Relaxed structures from a DFT study of these cases:
- the reaction O-H* + Ru(tmm)(CO)3 → O-Ru(CO)3(tmm·H)* (Ru(tmm)(CO)3 = tricarbonyl(trimethylenemethane)ruthenium) at a full inhibitor layer of butanethiol (bound by BuSH + OH* → C4H9S* + H2O; 3.3 per nm²), less one molecule per cell, on amorphous HfO2 with 6.7 OH per nm²
- the reaction Ru(tmm)(CO)3 → Ru(tmm)(CO)2* + CO (Ru(tmm)(CO)3 = tricarbonyl(trimethylenemethane)ruthenium) at a full inhibitor layer of butanethiol (bound by BuSH + OH* → C4H9S* + H2O; 3.3 per nm²), less one molecule per cell, on amorphous HfO2 with 6.7 OH per nm²
- tricarbonyl(trimethylenemethane)ruthenium adsorbed on a full inhibitor layer of butanethiol (bound by BuSH + OH* → C4H9S* + H2O; 3.3 per nm²), less one molecule per cell, on amorphous HfO2 with 6.7 OH per nm²
- the reaction [C4H9S]* + Ru(tmm)(CO)3 → [C4H9S]Ru(tmm)(CO)2* + CO (Ru(tmm)(CO)3 = tricarbonyl(trimethylenemethane)ruthenium) at a full inhibitor layer of butanethiol (bound by BuSH + OH* → C4H9S* + H2O; 3.3 per nm²), less one molecule per cell, on amorphous HfO2 with 6.7 OH per nm²
- the reaction [C4H9S]* + Ru(tmm)(CO)3 → [C4H9S]Ru(tmm)(CO)2* + CO (Ru(tmm)(CO)3 = tricarbonyl(trimethylenemethane)ruthenium) at a full inhibitor layer of butanethiol (bound by BuSH + OH* → C4H9S* + H2O; 3.3 per nm²) on amorphous HfO2 with 6.7 OH per nm²
- tricarbonyl(trimethylenemethane)ruthenium adsorbed on a full inhibitor layer of butanethiol (bound by BuSH + OH* → C4H9S* + H2O; 3.3 per nm²) on amorphous HfO2 with 6.7 OH per nm²
- the reaction O-H* + Ru(tmm)(CO)3 → O-Ru(CO)3(tmm·H)* (Ru(tmm)(CO)3 = tricarbonyl(trimethylenemethane)ruthenium) at a full inhibitor layer of butanethiol (bound by BuSH + OH* → C4H9S* + H2O; 3.3 per nm²) on amorphous HfO2 with 6.7 OH per nm²
- the reaction Ru(tmm)(CO)3 → Ru(tmm)(CO)2* + CO (Ru(tmm)(CO)3 = tricarbonyl(trimethylenemethane)ruthenium) at a full inhibitor layer of butanethiol (bound by BuSH + OH* → C4H9S* + H2O; 3.3 per nm²) on amorphous HfO2 with 6.7 OH per nm²

They can include metastable forms and reference structures, such as a clean host or a free molecule. Learned potentials proposed many of the starting structures, and made any amorphous part.

A slab (C19H44Hf28O63RuS3), relaxed in r2SCAN+rVV10 with the first 49 atoms held:
158
Lattice="11.0452 0 0 -0.3012 10.8186 0 0 0 32.5" pbc="T T F"
H 3.936 6.808 6
O 4.147 7.473 6.655
H 0.503 1.544 7.021
H 2.618 3.776 7.005
O 1.034 0.885 7.479
O 1.971 3.436 7.627
H 6.892 8.544 7.691
O 1.544 9.102 7.87
O 9.528 8.735 8.066
Hf 3.057 7.979 8.209
H 4.377 10.627 8.22
O 2.018 6.307 8.3
O 4.565 9.685 8.312
O 6.901 8.257 8.61
Hf -0.088 9.996 8.559
O 10.165 4.413 8.75
Hf 2.333 1.742 8.914
O 4.261 1.958 8.916
Hf 1.026 4.792 8.981
H 6.879 6.044 8.958
O 9.872 0.572 9.287
O 6.962 5.309 9.578
O 7.571 2.533 9.751
Hf 8.725 8.243 9.782
O 1.72 0.124 9.932
Hf 5.617 9.168 10.042
O 1.548 3.061 10.13
Hf 8.717 4.309 10.109
O 3.958 7.954 10.117
Hf 5.618 2.347 10.356
O 9.403 6.454 10.389
O 10.53 9.066 10.431
O 5.564 0.263 10.567
Hf 8.797 1.012 10.78
O 7.66 9.826 10.836
O 0.983 5.385 10.872
O 5.046 4.194 10.951
O 6.887 7.56 10.973
O 9.74 2.813 11.216
Hf 6.206 5.764 11.69
O 1.466 8.172 11.661
Hf 0.733 10.249 11.7
Hf -0.152 6.857 11.828
Hf 0.517 3.438 11.92
O 7.726 4.499 11.956
O 4.279 2.079 12.061
O 6.846 1.814 12.203
Hf 3.387 7.977 12.179
O 5.192 9.052 12.168
O 9.979 0.191 12.257
O 1.012 1.503 12.36
O 4.183 6.152 12.368
O 10.279 5.037 12.612
O 2.806 10.188 12.592
Hf 5.138 0.314 12.684
Hf 7.377 8.704 12.738
Hf 4.039 3.96 12.804
O 9.4 8.122 12.801
O 2.049 4.114 13.173
O 6.811 6.867 13.398
O 6.672 10.443 13.519
Hf 7.402 3.176 13.587
O 5.789 4.373 13.609
O 0.438 9.909 13.721
O 0.388 6.851 13.916
Hf 10.787 1.077 13.994
O -0.026 3.155 14.242
O 8.855 1.788 14.284
O 3.014 8.076 14.264
O 3.817 2.781 14.556
Hf 10.265 5.135 14.599
O 4.429 0.139 14.65
Hf 10.132 8.603 14.748
O 8.269 4.731 14.844
Hf 2.231 10.087 14.754
O 7.882 8.699 14.921
O 6.473 1.881 14.987
H 4.821 7.073 15.009
Hf 7.897 0.223 15.142
O 1.579 1.209 15.076
Hf 1.929 3.352 15.107
O 3.248 5.221 15.33
Hf 7.472 6.637 15.288
O 9.59 10.526 15.348
Hf 1.88 6.834 15.424
O 9.506 6.83 15.611
O 5.391 6.759 15.73
O 0.913 8.611 15.842
O 0.797 5.019 15.865
Hf 4.701 1.703 15.974
H 6.531 3.574 16.793
O 3.105 3.043 16.927
O 5.573 3.511 16.872
Hf 4.436 5.251 16.922
O 3.01 7.006 17.175
H 1.187 0.809 17.321
S 3.033 10.571 17.263
S 6.784 0.451 17.388
H 8.746 4.56 17.64
H 3.145 7.877 17.575
S 6.942 6.173 17.764
H 5.684 9.028 17.773
H 2.837 2.957 17.852
C 1.829 0.393 18.099
H 9.707 6.855 18.107
H 7.389 9.209 18.198
H 0.512 9.329 18.27
C 6.402 9.669 18.288
C 8.359 5.215 18.427
H 0.06 4.847 18.642
H 10.207 0.311 18.685
H 2.151 1.205 18.755
O 3.686 5.031 18.798
C 9.43 6.174 18.919
C 0.774 10.176 18.911
H 4.746 1.77 19.029
H 3.047 5.727 18.988
H 1.012 7.102 19.113
H 8 4.589 19.243
C 10.673 5.465 19.439
C 10.557 10.802 19.505
H 6.37 3.467 19.599
H 9.003 6.788 19.718
H 1.413 9.79 19.714
C 6.03 9.88 19.743
H 5.01 10.269 19.799
C 0.661 6.469 19.933
H 9.48 8.957 19.865
C 4.342 1.851 20.033
H 0.084 0.885 20.064
H 10.398 4.784 20.249
H 5.444 7.852 20.211
H 6.674 10.657 20.168
H 3.652 1.068 20.324
H 1.521 5.968 20.384
C 9.795 9.848 20.413
H 7.144 8.181 20.454
C 6.029 3.472 20.627
C 6.144 8.611 20.581
Ru 3.813 3.899 20.744
H 0.238 7.127 20.695
H 8.904 10.321 20.828
C 5.194 2.399 21.044
C 2.015 3.483 21.038
H 10.417 9.52 21.249
O 0.968 3.085 21.327
H 6.644 3.99 21.354
C 3.826 5.467 21.794
C 5.885 8.897 22.053
H 4.875 9.287 22.205
C 4.537 2.593 22.309
H 6.588 9.644 22.43
O 3.827 6.35 22.534
H 3.826 1.847 22.643
H 5.983 7.999 22.662
H 5.073 3.108 23.098
O 0.839 4.979 26.046
C 10.809 5.148 26.331

A slab (C18H44Hf28O62RuS3), relaxed in r2SCAN+rVV10 with the first 49 atoms held:
156
Lattice="11.0452 0 0 -0.3012 10.8186 0 0 0 32.5" pbc="T T F"
H 3.936 6.808 6
O 4.147 7.473 6.655
H 0.503 1.544 7.021
H 2.618 3.776 7.005
O 1.034 0.885 7.479
O 1.971 3.436 7.627
H 6.892 8.544 7.691
O 1.544 9.102 7.869
O 9.528 8.735 8.066
Hf 3.057 7.979 8.209
H 4.377 10.627 8.22
O 2.018 6.307 8.3
O 4.565 9.685 8.312
O 6.901 8.257 8.61
Hf -0.088 9.996 8.559
O 10.165 4.413 8.75
Hf 2.333 1.742 8.914
O 4.261 1.958 8.916
Hf 1.026 4.792 8.981
H 6.879 6.044 8.958
O 9.872 0.572 9.287
O 6.962 5.309 9.578
O 7.571 2.533 9.751
Hf 8.725 8.243 9.782
O 1.72 0.124 9.932
Hf 5.617 9.168 10.042
O 1.548 3.061 10.13
Hf 8.717 4.309 10.109
O 3.958 7.954 10.117
Hf 5.618 2.347 10.356
O 9.403 6.454 10.389
O 10.53 9.066 10.431
O 5.564 0.263 10.567
Hf 8.797 1.012 10.78
O 7.66 9.826 10.836
O 0.983 5.385 10.872
O 5.046 4.194 10.951
O 6.887 7.56 10.973
O 9.74 2.813 11.216
Hf 6.206 5.764 11.69
O 1.466 8.172 11.661
Hf 0.733 10.249 11.7
Hf -0.152 6.857 11.828
Hf 0.517 3.438 11.92
O 7.726 4.499 11.956
O 4.279 2.079 12.061
O 6.846 1.814 12.203
Hf 3.387 7.977 12.179
O 5.192 9.052 12.168
O 9.98 0.191 12.257
O 1.013 1.503 12.36
O 4.184 6.152 12.369
O 10.279 5.037 12.612
O 2.806 10.188 12.592
Hf 5.138 0.314 12.684
Hf 7.376 8.703 12.739
Hf 4.039 3.96 12.804
O 9.4 8.122 12.801
O 2.049 4.114 13.172
O 6.811 6.867 13.399
O 6.673 10.443 13.519
Hf 7.402 3.176 13.586
O 5.789 4.373 13.609
O 0.439 9.91 13.721
O 0.388 6.852 13.916
Hf 10.787 1.077 13.994
O -0.026 3.155 14.242
O 8.855 1.788 14.284
O 3.013 8.076 14.264
O 4.429 0.14 14.65
O 3.817 2.782 14.556
Hf 10.265 5.136 14.599
Hf 10.132 8.602 14.748
O 8.269 4.731 14.844
Hf 2.231 10.087 14.754
O 7.881 8.699 14.922
O 6.473 1.88 14.986
H 4.822 7.058 15.001
Hf 7.898 0.222 15.142
O 1.579 1.21 15.076
Hf 1.929 3.354 15.107
O 3.246 5.221 15.328
Hf 7.471 6.637 15.29
O 9.591 10.526 15.348
Hf 1.88 6.834 15.425
O 9.506 6.83 15.612
O 5.39 6.751 15.727
O 0.913 8.612 15.843
O 0.796 5.02 15.865
Hf 4.702 1.703 15.973
H 6.533 3.575 16.796
O 3.108 3.05 16.928
O 5.575 3.51 16.872
Hf 4.432 5.245 16.923
O 3.01 7.003 17.176
H 1.187 0.81 17.319
S 3.032 10.572 17.262
S 6.786 0.452 17.388
H 8.746 4.565 17.644
H 3.146 7.872 17.579
S 6.938 6.175 17.766
H 5.691 9.027 17.777
H 2.841 2.963 17.853
C 1.829 0.395 18.098
H 9.7 6.865 18.117
H 7.395 9.215 18.206
H 0.506 9.335 18.271
C 6.406 9.672 18.292
C 8.356 5.22 18.431
H 0.058 4.857 18.636
H 10.212 0.328 18.694
H 2.151 1.208 18.753
O 3.685 5.03 18.802
C 9.427 6.179 18.925
C 0.773 10.18 18.912
H 4.735 1.766 19.027
H 3.049 5.727 18.995
H 1.006 7.112 19.121
H 7.998 4.592 19.245
C 10.672 5.469 19.439
C 10.561 10.81 19.511
H 6.367 3.46 19.594
H 9 6.787 19.729
H 1.414 9.791 19.712
C 6.03 9.886 19.745
H 5.009 10.273 19.796
C 0.659 6.471 19.937
H 9.47 8.971 19.862
C 4.336 1.849 20.033
H 0.094 0.888 20.075
H 10.4 4.781 20.244
H 5.453 7.857 20.215
H 6.67 10.667 20.169
H 3.643 1.068 20.325
H 1.521 5.97 20.382
C 9.795 9.856 20.415
H 7.149 8.198 20.472
C 6.03 3.464 20.624
C 6.145 8.622 20.588
Ru 3.815 3.898 20.748
H 0.237 7.123 20.705
H 8.909 10.333 20.837
C 5.193 2.393 21.042
C 2.016 3.493 21.054
H 10.418 9.516 21.246
H 6.648 3.978 21.35
O 0.97 3.106 21.356
C 3.838 5.462 21.803
C 5.871 8.912 22.057
H 4.857 9.294 22.198
C 4.54 2.588 22.309
H 6.566 9.666 22.436
O 3.845 6.339 22.55
H 3.827 1.843 22.643
H 5.972 8.017 22.67
H 5.08 3.099 23.097

A slab (C19H44Hf28O63RuS3), relaxed in r2SCAN+rVV10 with the first 49 atoms held:
158
Lattice="11.0452 0 0 -0.3012 10.8186 0 0 0 32.5" pbc="T T F"
H 3.936 6.808 6
O 4.147 7.473 6.655
H 0.503 1.544 7.021
H 2.618 3.776 7.005
O 1.034 0.885 7.479
O 1.971 3.436 7.627
H 6.892 8.544 7.691
O 1.544 9.102 7.869
O 9.528 8.735 8.066
Hf 3.057 7.979 8.209
H 4.377 10.627 8.22
O 2.018 6.307 8.3
O 4.565 9.685 8.312
O 6.901 8.257 8.61
Hf -0.088 9.996 8.559
O 10.165 4.413 8.75
Hf 2.333 1.742 8.914
O 4.261 1.958 8.916
Hf 1.026 4.792 8.981
H 6.879 6.044 8.958
O 9.872 0.572 9.287
O 6.962 5.309 9.578
O 7.571 2.533 9.751
Hf 8.725 8.243 9.782
O 1.72 0.124 9.932
Hf 5.617 9.168 10.042
O 1.548 3.061 10.13
Hf 8.717 4.309 10.109
O 3.958 7.954 10.117
Hf 5.618 2.347 10.356
O 9.403 6.454 10.389
O 10.53 9.066 10.431
O 5.564 0.263 10.567
Hf 8.797 1.012 10.78
O 7.66 9.826 10.836
O 0.983 5.385 10.872
O 5.046 4.194 10.951
O 6.887 7.56 10.973
O 9.74 2.813 11.216
Hf 6.206 5.764 11.69
O 1.466 8.172 11.661
Hf 0.733 10.249 11.7
Hf -0.152 6.857 11.828
Hf 0.517 3.438 11.92
O 7.726 4.499 11.956
O 4.279 2.079 12.061
O 6.846 1.814 12.203
Hf 3.387 7.977 12.179
O 5.192 9.052 12.168
O 9.969 0.188 12.261
O 1.005 1.501 12.358
O 4.174 6.148 12.358
O 10.277 5.029 12.604
O 2.804 10.184 12.589
Hf 5.137 0.318 12.683
Hf 7.374 8.713 12.737
Hf 4.024 3.963 12.804
O 9.394 8.116 12.797
O 2.038 4.131 13.192
O 6.806 6.872 13.401
O 6.664 10.449 13.537
Hf 7.379 3.179 13.6
O 5.776 4.387 13.611
O 0.429 9.9 13.711
O 0.397 6.842 13.898
Hf 10.779 1.072 13.993
O 8.838 1.787 14.29
O -0.031 3.143 14.26
O 3.052 8.071 14.266
O 4.418 0.167 14.641
O 3.79 2.787 14.552
Hf 10.276 5.125 14.585
Hf 10.138 8.606 14.738
Hf 2.237 10.083 14.735
O 8.276 4.739 14.817
O 7.889 8.704 14.918
O 6.452 1.912 15.028
O 1.57 1.175 15.057
Hf 1.923 3.322 15.148
Hf 7.886 0.238 15.157
H 4.86 7.448 15.203
Hf 7.496 6.652 15.269
O 3.308 5.227 15.425
Hf 1.897 6.815 15.396
O 9.582 10.528 15.354
O 9.513 6.83 15.591
O 0.818 5.029 15.845
O 5.453 7.018 15.847
O 0.914 8.583 15.809
Hf 4.634 1.717 15.998
O 5.39 3.583 16.849
H 6.352 3.558 16.826
O 2.933 2.818 16.935
Hf 4.522 5.481 16.96
H 8.06 3.839 17.232
O 2.963 7.033 17.188
S 3.047 10.415 17.225
H 0.656 10.745 17.169
S 6.761 0.575 17.4
H 10.348 3.102 17.454
H 3.061 7.917 17.576
S 7.067 5.982 17.736
H 9.902 5.531 17.755
H 2.784 2.766 17.898
C 1.381 10.644 17.976
C 8.057 4.488 18.117
H 1.041 8.56 18.284
H 5.664 9.305 18.282
H 1.695 0.76 18.528
C 10.371 3.547 18.462
C 9.503 4.806 18.471
H 0.366 3.842 18.637
H 7.395 9.535 18.593
C 6.418 10.024 18.611
H 9.968 9.957 18.695
H 7.544 3.965 18.925
O 3.945 5.232 18.926
C 1.016 9.479 18.876
H 3.016 5.481 18.998
H 8.949 2.106 19.258
H 10.067 7.56 19.323
H 3.478 1.497 19.414
H 10.629 1.655 19.488
C 9.943 2.502 19.482
H 9.54 5.279 19.456
C 10.666 9.63 19.478
H 1.754 9.378 19.677
H 1.816 2.25 19.823
C 2.895 2.253 19.931
H 5.402 0.211 19.969
C 6.092 10.562 19.993
C 10.175 8.328 20.093
H 10.675 10.423 20.233
H 7.104 0.534 20.258
H 5.562 2.839 20.275
H 9.922 2.925 20.49
H 9.205 8.443 20.579
H 5.498 8.631 20.695
C 3.468 3.065 20.839
C 6.375 5.944 20.829
H -0.165 7.958 20.842
O 7.485 6.192 20.97
C 6.114 9.464 21.045
C 4.919 3.241 21.06
H 1.803 4.448 21.142
Ru 4.53 5.385 21.079
H 7.13 9.065 21.136
C 3.584 7.073 21.226
C 2.78 4.166 21.542
O 2.949 7.996 21.464
H 5.262 2.915 22.043
H 4.597 10.327 22.327
C 5.617 9.943 22.401
H 2.713 4.031 22.622
H 6.248 10.747 22.787
C 4.854 5.362 22.883
H 5.619 9.136 23.136
O 5.039 5.32 24.014

A slab (C12H38Hf28O60S3), relaxed in r2SCAN+rVV10 with the first 49 atoms held:
141
Lattice="11.0452 0 0 -0.3012 10.8186 0 0 0 30" pbc="T T F"
H 3.936 6.808 6
O 4.147 7.473 6.655
H 0.503 1.544 7.021
H 2.618 3.776 7.005
O 1.034 0.885 7.479
O 1.971 3.436 7.627
H 6.892 8.544 7.691
O 1.544 9.102 7.87
O 9.528 8.735 8.066
Hf 3.057 7.979 8.209
H 4.377 10.627 8.22
O 2.018 6.307 8.3
O 4.565 9.685 8.312
O 6.901 8.257 8.61
Hf -0.088 9.996 8.559
O 10.165 4.413 8.75
Hf 2.333 1.742 8.914
O 4.261 1.958 8.916
Hf 1.026 4.792 8.981
H 6.879 6.044 8.958
O 9.872 0.572 9.287
O 6.962 5.309 9.578
O 7.571 2.533 9.751
Hf 8.725 8.243 9.782
O 1.72 0.124 9.932
Hf 5.617 9.168 10.042
O 1.548 3.061 10.13
Hf 8.717 4.309 10.109
O 3.958 7.954 10.117
Hf 5.618 2.347 10.356
O 9.403 6.454 10.389
O 10.53 9.066 10.431
O 5.564 0.263 10.567
Hf 8.797 1.012 10.78
O 7.66 9.826 10.836
O 0.983 5.385 10.872
O 5.046 4.194 10.951
O 6.887 7.56 10.973
O 9.74 2.813 11.216
Hf 6.206 5.764 11.69
O 1.466 8.172 11.661
Hf 0.733 10.249 11.7
Hf -0.152 6.857 11.828
Hf 0.517 3.438 11.92
O 7.726 4.499 11.956
O 4.279 2.079 12.061
O 6.846 1.814 12.203
Hf 3.387 7.977 12.179
O 5.192 9.052 12.168
O 9.968 0.191 12.262
O 1.006 1.499 12.362
O 4.182 6.152 12.362
O 10.284 5.031 12.617
O 2.801 10.187 12.591
Hf 5.137 0.321 12.68
Hf 7.382 8.717 12.735
Hf 4.023 3.964 12.804
O 9.4 8.12 12.798
O 2.036 4.122 13.184
O 6.84 6.867 13.392
O 6.666 10.45 13.538
Hf 7.386 3.183 13.592
O 5.778 4.389 13.609
O 0.425 9.896 13.712
O 0.39 6.848 13.916
Hf 10.782 1.072 13.998
O 8.842 1.788 14.283
O -0.026 3.141 14.271
O 3.027 8.064 14.263
O 3.795 2.778 14.532
O 4.425 0.171 14.636
Hf 10.275 5.124 14.601
Hf 10.132 8.606 14.746
Hf 2.229 10.097 14.735
O 8.267 4.747 14.814
O 7.892 8.702 14.916
O 6.469 1.923 15.027
O 1.58 1.163 15.07
Hf 1.936 3.319 15.147
H 4.861 7.436 15.058
Hf 7.884 0.248 15.158
Hf 7.488 6.654 15.27
O 3.275 5.218 15.383
Hf 1.876 6.835 15.422
O 9.575 10.53 15.351
O 9.508 6.829 15.613
O 5.437 7.038 15.735
O 0.907 8.609 15.838
O 0.816 5.029 15.866
Hf 4.65 1.722 15.993
H 6.357 3.619 16.655
O 5.404 3.621 16.8
O 2.911 2.689 16.947
Hf 4.487 5.516 16.903
H 8.387 3.671 17.125
H 10.032 1.811 17.226
O 3.02 7.11 17.178
S 3.196 10.366 17.177
S 6.788 0.604 17.425
H 3.204 8.047 17.383
H 3.062 3.311 17.694
H 9.569 4.832 17.708
S 6.885 6.209 17.802
H 0.898 10.252 17.813
H 0.258 2.866 17.869
C 8.79 4.131 18.034
C 10.449 2.238 18.143
H 5.912 9.167 18.058
H 1.96 0.952 18.312
C 1.783 10.689 18.282
O 3.581 4.788 18.535
H 8.325 9.178 18.472
C 6.35 10.016 18.586
H 10.826 1.407 18.738
C 7.697 4.883 18.769
C 9.4 3.036 18.899
H 2.907 5.289 18.996
H 6.904 4.201 19.083
H 8.601 2.365 19.232
C 7.675 9.638 19.226
H 5.629 10.338 19.34
H 2.122 9.02 19.592
H 8.192 10.537 19.579
H 8.098 5.366 19.662
C 2.009 10.108 19.667
H 9.841 3.478 19.8
H 6.837 7.841 20.047
H 2.95 10.49 20.077
H 9.353 7.632 20.162
H -0.079 10.108 20.173
C 7.464 8.67 20.388
C 0.865 10.439 20.62
H 1.091 0.708 20.73
C 8.772 8.128 20.946
H 6.904 9.179 21.18
H 9.39 8.93 21.354
H 8.598 7.405 21.746
H 1.082 8.704 21.902
C 1.046 9.793 21.987
H 1.98 10.12 22.451
H 0.23 10.047 22.666

A slab (C19H44Hf28O63RuS3), relaxed in r2SCAN+rVV10 with the first 49 atoms held:
158
Lattice="11.0452 0 0 -0.3012 10.8186 0 0 0 32.5" pbc="T T F"
H 3.936 6.808 6
O 4.147 7.473 6.655
H 0.503 1.544 7.021
H 2.618 3.776 7.005
O 1.034 0.885 7.479
O 1.971 3.436 7.627
H 6.892 8.544 7.691
O 1.544 9.102 7.869
O 9.528 8.735 8.066
Hf 3.057 7.979 8.209
H 4.377 10.627 8.22
O 2.018 6.307 8.3
O 4.565 9.685 8.312
O 6.901 8.257 8.61
Hf -0.088 9.996 8.559
O 10.165 4.413 8.75
Hf 2.333 1.742 8.914
O 4.261 1.958 8.916
Hf 1.026 4.792 8.981
H 6.879 6.044 8.958
O 9.872 0.572 9.287
O 6.962 5.309 9.578
O 7.571 2.533 9.751
Hf 8.725 8.243 9.782
O 1.72 0.124 9.932
Hf 5.617 9.168 10.042
O 1.548 3.061 10.13
Hf 8.717 4.309 10.109
O 3.958 7.954 10.117
Hf 5.618 2.347 10.356
O 9.403 6.454 10.389
O 10.53 9.066 10.431
O 5.564 0.263 10.567
Hf 8.797 1.012 10.78
O 7.66 9.826 10.836
O 0.983 5.385 10.872
O 5.046 4.194 10.951
O 6.887 7.56 10.973
O 9.74 2.813 11.216
Hf 6.206 5.764 11.69
O 1.466 8.172 11.661
Hf 0.733 10.249 11.7
Hf -0.152 6.857 11.828
Hf 0.517 3.438 11.92
O 7.726 4.499 11.956
O 4.279 2.079 12.061
O 6.846 1.814 12.203
Hf 3.387 7.977 12.179
O 5.192 9.052 12.168
O 9.971 0.194 12.261
O 1.009 1.502 12.364
O 4.184 6.153 12.362
O 10.281 5.033 12.616
O 2.802 10.186 12.59
Hf 5.14 0.319 12.68
Hf 7.383 8.714 12.735
Hf 4.021 3.963 12.799
O 9.399 8.122 12.797
O 2.035 4.131 13.184
O 6.839 6.866 13.394
O 6.669 10.449 13.535
Hf 7.39 3.184 13.586
O 5.778 4.381 13.604
O 0.425 9.898 13.711
O 0.386 6.851 13.919
Hf 10.785 1.074 14
O 8.843 1.788 14.287
O -0.028 3.145 14.27
O 3.022 8.064 14.261
O 3.788 2.779 14.526
O 4.426 0.171 14.635
Hf 10.265 5.129 14.603
Hf 10.133 8.604 14.749
Hf 2.228 10.095 14.73
O 8.257 4.745 14.825
O 7.889 8.705 14.918
O 6.469 1.916 15.021
O 1.581 1.166 15.076
Hf 1.931 3.337 15.148
H 4.864 7.419 15.08
Hf 7.885 0.244 15.156
Hf 7.478 6.659 15.276
O 3.249 5.205 15.42
Hf 1.881 6.83 15.426
O 9.577 10.531 15.354
O 9.502 6.832 15.614
O 5.445 7.028 15.756
O 0.906 8.613 15.838
O 0.795 5.03 15.872
Hf 4.647 1.734 15.978
H 6.365 3.637 16.494
O 5.437 3.618 16.757
O 2.904 2.715 16.956
Hf 4.475 5.497 16.959
H 8.302 3.63 17.197
O 3.024 7.142 17.171
S 3.172 10.384 17.182
H 9.983 1.807 17.269
H 3.211 8.085 17.348
S 6.786 0.593 17.434
H 9.543 4.805 17.615
H 3.088 3.385 17.659
H 0.829 10.316 17.673
H 0.25 2.858 17.829
S 6.887 6.23 17.822
C 8.781 4.141 18.039
H 5.954 9.13 18.026
C 10.443 2.254 18.156
C 1.701 10.689 18.216
H 1.909 0.952 18.303
H 8.35 9.219 18.536
O 3.656 4.795 18.556
C 6.343 9.989 18.575
O 0.278 6.296 18.729
H 10.826 1.432 18.76
C 7.761 4.961 18.804
C 9.438 3.093 18.926
H 3.814 1.913 19.096
H 6.991 4.31 19.224
H 8.658 2.443 19.34
C 1.2 5.892 19.265
C 7.653 9.648 19.267
H 5.581 10.277 19.303
H 5.166 3.008 19.428
H 1.899 8.919 19.394
H 8.242 5.491 19.631
C 1.841 10.001 19.561
H 8.124 10.562 19.648
H 9.93 3.582 19.777
C 4.388 2.398 19.883
H 1.702 2.506 19.919
H 6.874 7.802 20.023
H 2.792 10.289 20.023
H -0.252 10.006 20.067
Ru 2.697 5.279 20.303
C 3.649 6.938 20.334
H 9.389 7.739 20.295
O 4.239 7.91 20.412
C 7.431 8.659 20.409
H 4.871 1.614 20.477
C 0.7 10.295 20.527
H 0.942 0.553 20.71
C 2.115 3.112 20.716
C 3.523 3.179 20.82
C 8.728 8.184 21.045
H 6.792 9.125 21.167
H 9.267 9.012 21.507
H 1.486 3.211 21.592
H 5.205 4.264 21.573
C 4.133 4.131 21.664
H 0.849 8.482 21.706
H 8.545 7.436 21.82
C 0.888 9.564 21.85
C 1.777 5.7 21.881
H 1.859 9.806 22.29
H 3.727 4.348 22.644
H 0.119 9.825 22.578
O 1.203 5.946 22.843
